Relaxed surfaces of InSbS (C2/m)

Miller indices refer to the conventional cell with roughly a = 12.8 Å, b = 4.0 Å, c = 8.2 Å, beta = 113.1°. A slab's termination, or an adsorbate's site, needn't be the most stable one. Unless it was free, the lattice is the bulk crystal's, which may come from another functional.

A (100) slab (6 In, 6 S and 6 Sb atoms), relaxed in r2SCAN+rVV10:
18
Lattice="3.9837 0 0 0 7.8701 0 0 0 28.7559" pbc="T T F"
S 0 6.895 7.17
Sb 1.992 2.723 7.718
In 1.992 5.504 7.895
In 0 7.851 9.566
Sb 0 2.761 9.773
S 1.992 6.451 10.314
S 1.992 1.41 12.81
Sb 0 5.095 13.346
In 0 7.868 13.541
In 1.992 2.374 15.215
Sb 1.992 5.147 15.41
S 0 0.962 15.946
S 0 3.79 18.442
Sb 1.992 7.48 18.983
In 1.992 2.391 19.19
In 0 4.738 20.861
Sb 0 7.519 21.037
S 1.992 3.347 21.586
